Relaxed structures: amorphous Ge22As19Si14S38.7Te6.3

A learned potential made each cell by melting and quenching, and set its density. DFT then relaxed only the atoms.

A cell of the glass (As16Ge18S31Si11Te5), relaxed in r2SCAN-D3:
81
Lattice="13.1543 0 0 0 13.1543 0 0 0 13.1543" pbc="T T T"
Si 10.903 6.645 0.337
S 6.31 1.378 0.611
Ge 9.226 3.887 0.596
Ge 2.265 1.433 0.704
Te 8.192 6.751 0.722
As 2.395 3.813 1.307
Ge 12.611 9.787 1.358
Te 12.084 12.321 1.36
S 1.642 9.328 1.75
Ge 7.847 9.294 2.032
As 12.138 6.283 2.325
S 4.201 11.878 2.345
S 5.706 8.682 2.404
Ge 1.13 0.009 2.463
As 4.346 3.788 2.746
Ge 10.236 4.793 2.92
As 0.614 3.616 2.981
Ge 2.231 11.022 3.075
S 7.492 11.407 3.097
Ge 11.627 8.471 3.162
Si 5.564 10.598 3.322
Te 9.567 1.039 3.547
As 3.591 6.006 3.646
Ge 6.768 1.206 3.902
Ge 9.31 8.338 3.873
S 8.714 6.198 4.034
As 1.225 1.666 4.321
As 3.684 2.129 4.485
As 10.94 3.023 4.545
As 1.426 5.323 4.643
S 12.865 9.068 4.916
S 7.189 3.325 5.107
S 5.064 10.417 5.393
Ge 2.824 10.301 5.468
As 4.894 5.73 5.75
Ge 3.074 4.022 5.947
S 11.694 12.268 5.876
Ge 9.357 12.663 5.875
S 6.296 0.202 6.096
Ge 9.322 3.761 6.199
Si 11.606 10.203 6.229
Te 9.221 9.314 6.283
S 1.866 12.034 6.596
S 11.931 5.871 6.695
S 2.386 8.425 6.714
Si 7.117 1.959 6.778
S 13.007 2.501 7.274
Si 4.248 7.471 7.29
S 9.147 1.689 7.37
Ge 9.795 5.828 7.719
S 5.755 8.902 7.918
Ge 1.885 3.105 7.959
S 5.973 3.214 8.068
Si 12.425 4.398 8.142
S 12.414 9.65 8.145
Ge 0.822 11.215 8.444
S 1.113 4.802 9.209
S 4.32 6.393 9.191
As 4.297 12.286 9.227
S 10.678 4.277 9.276
As 2.899 1.22 9.468
S 12.847 12.824 9.557
Si 5.836 7.815 9.756
As 2.701 10.433 9.768
Si 6.175 2.531 10.059
S 7.973 7.711 10.14
S 7.156 0.662 10.418
Si 1.249 0.237 10.892
As 4.018 2.791 10.934
S 7.313 3.768 11.351
S 5.302 8.437 11.738
As 4.586 11.992 11.679
As 2.158 11.451 11.929
Si 7.424 8.395 12.104
Si 7.73 1.797 12.197
S 0.639 1.732 12.26
Te 11.889 8.631 12.274
S 10.998 4.809 12.501
Ge 4.395 1.074 12.622
S 9.657 1.56 12.9
S 8.106 10.189 13.04

A cell of the glass (As14Ge17S30Si11Te5), relaxed in r2SCAN-D3:
77
Lattice="12.9407 0 0 0 12.9407 0 0 0 12.9407" pbc="T T T"
S 4.751 11.526 0.362
S 8.733 1.566 0.744
Ge 2.914 3.119 0.947
S 1.653 10.013 0.97
Si 10.8 1.481 1.167
S 4.995 2.05 1.159
As 3.557 5.524 1.272
Ge 10.893 5.868 1.312
S 11.408 12.419 1.344
As 5.956 5.531 1.561
S 0.211 5.346 1.714
Te 11.154 8.708 1.799
Si 3.532 10.52 1.808
S 4.712 8.889 2.385
S 1.681 2.327 2.687
Ge 0.685 9.124 2.813
S 11.094 2.679 2.919
Si 0.054 3.688 3.036
As 6.5 4.237 3.599
S 3.227 11.657 3.644
As 1.872 7.158 3.783
S 12.903 12.832 4.372
Ge 1.183 10.939 4.482
Ge 4.713 9.652 4.612
Te 4.229 3.572 4.72
S 7.282 1.195 5.024
S 12.902 4.192 5.098
As 6.587 6.13 5.244
S 9.665 11.473 5.264
S 3.006 8.275 5.427
Ge 0.252 6.439 5.532
S 11.196 7.578 5.474
Si 11.44 12.505 5.89
Si 8.768 0.253 6.185
Te 8.693 4.904 6.332
S 10.58 1.407 6.47
As 5.033 4.961 6.814
Ge 1.681 11.044 6.883
Te 3.619 12.923 6.917
Ge 6.283 1.451 7.099
Ge 10.358 6.789 7.43
As 12.293 11.139 7.622
Ge 1.064 5.911 7.876
As 6.924 3.808 7.979
S 7.792 12.894 8.021
S 11.797 5.315 8.279
S 6.01 7.245 8.736
Ge 2.296 9.608 8.821
As 9.671 8.766 8.883
S 0.689 8.025 9.119
S 12.812 1.7 9.329
Si 12.779 12.481 9.461
Ge 3.353 12.926 9.472
Ge 4.565 8.72 9.694
Si 7.452 8.453 9.778
S 6.233 10.22 9.961
As 3.24 2.274 10.177
S 9.34 2.655 10.209
As 1.754 11.388 10.536
As 5.364 0.855 10.583
S 10.872 12.474 10.596
Si 11.122 1.693 10.685
S 1.952 5.288 11.013
S 5.358 4.7 11.061
Si 10.059 8.053 11.154
Te 11.388 5.955 11.55
Ge 0.898 7.355 11.514
S 8.01 7.779 11.761
S 4.094 8 11.809
Si 3.78 5.872 11.882
As 2.101 1.472 12.217
As 11.449 9.639 12.291
Ge 8.938 3.522 12.425
S 11.877 2.502 12.532
Si 4.259 0.568 12.634
Ge 6.408 3.778 12.838
Ge 9.861 11.588 12.758

A cell of the glass (As16Ge18S32Si12Te5), relaxed in r2SCAN-D3:
83
Lattice="13.2585 0 0 0 13.2585 0 0 0 13.2585" pbc="T T T"
S 4.156 11.171 0.012
Ge 7.451 3.456 0.13
S 11.888 8.249 0.301
Ge 0.498 4.067 0.405
As 2.165 6.745 0.54
Ge 0.46 9.52 0.469
Si 6.179 10.81 0.67
S 7.413 12.531 0.821
As 1.059 13.082 0.791
Ge 12.85 1.821 1.038
Si 4.084 3.877 1.125
Si 3.994 9.335 1.127
As 10.699 11.53 1.431
S 4.373 1.772 1.552
S 12.164 5.153 1.663
S 12.985 11.403 1.733
Te 6.085 5.183 1.803
Si 10.803 9.13 1.916
As 2.211 4.842 2.115
S 8.897 8.225 2.222
As 1.978 8.642 2.172
S 5.691 9.677 2.413
Si 4.893 1.686 3.625
Te 12.504 1.799 3.653
Ge 12.282 4.355 3.726
S 11.677 8.653 3.817
Te 9.691 4.925 3.867
Si 9.864 7.533 4.015
S 5.248 12.897 4.105
S 6.819 2.448 4.154
S 8.827 12.687 4.416
S 3.356 2.726 4.747
Si 7.049 0.465 4.943
S 0.204 5.739 5.044
S 1.759 12.728 4.97
S 9.034 7.756 5.934
Si 2.382 1.27 5.96
S 3.853 10.182 6.049
Ge 9.439 5.54 6.458
Si 9.175 12.848 6.546
Te 4.585 6.719 6.634
Si 2.735 11.857 6.653
S 0.707 2.052 6.924
S 10.779 0.872 7.028
S 7.257 0.408 7.058
S 7.573 4.621 7.236
S 3.868 0.375 7.295
Ge 0.187 5.41 7.302
S 9.701 11.063 7.533
Ge 3.303 8.699 7.682
As 11.112 4.715 8.059
S 1.558 11.44 8.333
Ge 11.478 12.339 8.293
Ge 1.153 7.542 8.387
Ge 1.516 3.539 8.552
As 4.434 5.254 8.769
Si 8.179 4.928 9.308
S 4.496 9.348 9.537
As 10.157 6.274 9.618
Ge 3.332 12.491 9.62
As 9.27 2.823 9.803
S 12.994 3.113 9.939
Te 12.667 8.857 9.93
As 2.413 6.217 10.047
S 5.661 2.089 10.267
As 6.254 5.988 10.313
S 7.717 12.599 10.491
S 2.018 0.712 10.855
Ge 7.652 1.554 11.142
Ge 3.291 8.277 11.07
As 11.332 0.043 11.272
Ge 12.722 4.971 11.306
As 1.18 10.085 11.406
Ge 5.784 3.945 11.559
Ge 0.475 12.65 11.706
Ge 10.552 3.723 11.754
As 10.554 11.146 12.245
S 3.642 4 12.308
Si 8.238 11.626 12.271
S 7.286 9.71 12.462
S 9.029 5.006 12.847
As 10.7 1.538 13.11
As 4.455 7.414 13.072

A cell of the glass (As16Ge18S32Si11Te5), relaxed in r2SCAN-D3:
82
Lattice="13.2095 0 0 0 13.2095 0 0 0 13.2095" pbc="T T T"
S 0.921 1.232 0.131
S 5.289 7.077 0.1
Ge 6.197 3.496 0.784
Ge 12.252 11.61 0.79
Si 12.618 5.195 0.895
S 11.56 3.268 1.06
Te 10.089 10.434 1.522
S 4.58 2.137 1.619
Si 0.311 2.609 1.655
S 1.258 4.486 1.727
S 11.779 6.769 1.993
S 6.876 4.197 2.807
Ge 13.134 12.577 3.004
S 0.621 1.506 3.442
Si 5.072 3.249 3.37
S 7.949 13.046 3.421
As 3.714 12.18 3.523
S 5.201 10.422 3.602
Si 9.62 11.692 3.601
As 1.598 10.927 3.928
S 3.558 4.666 3.953
S 11.362 12.567 4.461
S 9.776 6.079 4.609
Ge 6.892 11.464 4.616
S 8.726 10.212 4.895
S 6.407 7.245 5.001
S 5.103 2.023 5.108
S 10.069 2.539 5.416
As 2.629 12.229 5.733
Si 3.801 3.605 5.753
As 2.925 7.972 5.886
Si 10.007 4.554 5.986
Ge 8.461 7.234 6.239
S 12.448 9.111 6.334
Si 4.968 6.839 6.435
S 6.209 12.319 6.555
S 2.063 3.004 6.743
Ge 3.414 10.255 7.044
S 5.007 4.777 7.085
S 11.82 4.617 7.237
Ge 13.082 0.231 7.274
Ge 11.382 2.271 7.301
S 8.463 5.04 7.438
As 1.665 6.784 7.609
Ge 10.801 9.778 7.878
Si 0.416 8.77 8.043
As 7.271 11.064 8.099
Te 7.613 1.805 8.318
Ge 3.399 2.061 8.46
S 11.493 12.123 8.509
As 5.106 7.822 8.565
S 1.728 10.355 8.601
Ge 10.312 5.957 8.74
Ge 5.003 10.676 9.012
As 9.981 1.941 9.34
As 3.145 6.845 9.63
Te 1.184 1.005 9.666
S 12.238 8.874 9.693
Ge 3.794 4.389 9.771
As 6.979 6.985 9.829
As 7.403 12.925 9.818
As 4.966 13.005 10.133
Ge 12.985 11.361 10.275
As 10.435 4.074 10.387
As 6.331 4.736 10.453
As 4.428 9.67 11.194
Si 8.501 4.221 11.633
Ge 9.523 7.535 11.685
Si 6.244 8.231 11.735
Ge 12.386 1.671 11.756
S 3.266 4.363 12.072
Ge 3.157 1.117 12.188
S 12.821 6.028 12.171
S 11.452 12.724 12.163
As 5.262 11.744 12.251
S 8.007 9.217 12.362
Si 5.194 5.117 12.499
Te 7.945 2.045 12.765
S 8.681 5.749 13.067
S 3.225 12.26 13.115
Ge 11.731 7.833 13.17
Te 0.535 9.642 13.173

A cell of the glass (As14Ge17S30Si11Te5), relaxed in r2SCAN-D3:
77
Lattice="12.9407 0 0 0 12.9407 0 0 0 12.9407" pbc="T T T"
Te 9.638 1.485 0.02
S 6.942 3.588 0.168
Si 12.001 2.044 0.296
S 12.629 4.053 0.344
As 5.313 9.072 0.283
Ge 1.791 12.425 0.358
As 10.384 9.031 0.483
As 9.166 6.955 0.818
Ge 5.96 7.175 1.752
S 1.327 7.486 1.786
As 7.059 10.162 1.797
Ge 6.014 4.679 1.855
Te 3.418 4.082 2.053
S 1.742 1.161 2.291
Ge 12.466 1.005 2.411
S 11.973 11.749 2.512
As 7.994 8.039 2.7
S 2.448 10.662 2.872
Si 2.751 6.372 2.952
S 9.471 3.749 3.111
S 11.341 6.439 3.118
S 4.486 7.467 3.463
Si 0.26 7.371 3.641
As 7.317 3.356 3.763
Si 0.588 10.96 3.822
Ge 8.672 12.641 3.754
Ge 2.952 12.689 4.051
Ge 11.109 2.09 4.293
Si 10.461 5.112 4.538
S 9.384 10.495 4.503
S 1.579 6.082 4.714
S 12.659 9.157 4.658
S 6.756 12.461 5.199
S 1.016 12.336 5.36
S 9.866 0.884 5.529
S 11.86 3.851 5.509
Ge 4.543 10.241 5.706
S 9.07 6.124 5.769
Si 7.769 10.711 5.814
Ge 7.24 4.772 5.895
S 6.504 9.03 5.952
Ge 4.854 5.702 6.47
S 3.226 8.411 6.57
S 4.146 3.324 6.792
S 7.861 3.268 7.675
Te 8.876 11.101 8.082
Ge 6.009 1.729 8.232
Si 2.941 9.442 8.341
Te 4.441 11.556 8.35
As 0.666 10.123 8.407
S 5.846 6.316 8.545
Si 3.366 3.515 8.748
As 12.774 7.771 8.77
S 2.461 5.449 9.024
As 10.231 8.031 9.148
S 1.861 2.091 9.233
Ge 6.784 10.964 9.601
Ge 8.577 3.874 9.814
Si 4.152 6.529 9.756
S 4.979 2.952 10.044
S 3.598 8.541 10.187
Ge 9.489 1.371 10.297
As 9.957 5.938 10.545
Te 6.982 0.397 10.796
As 0.805 10.472 10.844
S 11.526 11.039 10.958
Ge 6.515 4.721 11.161
As 0.375 8.016 11.214
Si 11.146 8.932 11.196
Si 2.087 2.062 11.436
Ge 7.126 9.266 11.535
As 7.961 6.87 11.608
S 4.614 5.857 11.719
S 0.223 0.911 11.798
S 3.497 0.636 12.145
Ge 1.826 4.421 12.421
As 8.647 10.661 12.912

A cell of the glass (As16Ge18S31Si11Te5), relaxed in r2SCAN-D3:
81
Lattice="13.1543 0 0 0 13.1543 0 0 0 13.1543" pbc="T T T"
S 10.01 6.778 0.002
As 12.441 2.255 0.51
Te 4.806 4.088 0.564
As 7.043 1.386 0.978
S 1.281 12.434 1.106
Si 12.395 13.105 1.17
As 10.233 3.035 1.399
As 6.171 12.283 1.39
S 5.841 8.526 1.8
As 8.533 12.779 1.782
Ge 9.687 6.556 2.162
S 7.642 5.611 2.55
Si 0.3 2.709 2.611
Ge 5.1 2.367 3.032
As 0.236 5.035 2.994
Ge 10.947 4.691 3.09
S 9.145 8.516 3.133
Si 7.231 7.592 3.167
Ge 2.462 1.794 3.284
Ge 1.225 12.779 3.372
As 3.81 10.823 3.484
As 11.918 12.936 3.534
S 2.735 7.096 3.576
Ge 4.47 8.539 3.645
S 12.074 1.957 4.101
S 5.081 4.404 4.165
S 8.444 2.354 4.367
As 1.585 10.61 4.386
S 6.135 7.824 4.98
Ge 9.682 4.049 5.148
Ge 5.727 11.265 5.08
As 5.403 0.625 5.368
As 0.638 4.71 5.423
As 2.357 2.868 5.553
Si 2.247 6.507 5.578
S 8.949 12.107 5.729
Ge 7.766 0.907 5.946
Si 4.379 4.092 6.099
S 8.47 5.677 6.133
S 1.37 8.156 6.64
Ge 2.201 11.494 6.586
S 11.351 7.253 6.705
S 3.812 5.973 6.922
S 11.929 0.402 7.02
S 10.911 3.697 6.995
As 2.192 0.905 7.171
As 4.452 11.036 7.236
Si 10.13 5.633 7.487
Si 9.918 12.86 7.452
S 5.602 3.224 7.555
As 4.619 0.368 7.715
Si 13.091 7.155 7.905
S 8.527 1.23 8.031
S 0.498 5.162 8.397
Si 12.327 12.506 8.821
Te 1.175 11.026 8.908
S 10.456 11.49 9.006
As 1.021 2.103 9.179
S 9.806 5.945 9.525
Ge 4.895 4.102 9.708
S 13.019 7.931 9.899
S 12.828 0.73 10.398
Ge 10.668 3.942 10.395
Si 0.624 5.991 10.381
S 7.053 3.18 10.605
S 6.061 12.848 10.696
Te 3.109 2.043 10.758
S 2.613 5.994 11.106
Te 6.549 6.888 11.301
S 9.507 0.721 11.477
Ge 7.325 1.201 11.691
S 12.731 4.755 11.707
Te 4.25 9.881 11.675
S 8.419 10.442 12.065
Ge 6.301 11.259 12.278
Ge 2.208 4.089 12.472
Ge 7.113 4.652 12.477
Ge 9.668 4.573 12.697
Si 9.417 12.175 12.81
Ge 4.499 7.443 12.899
S 11.463 11.595 13.085
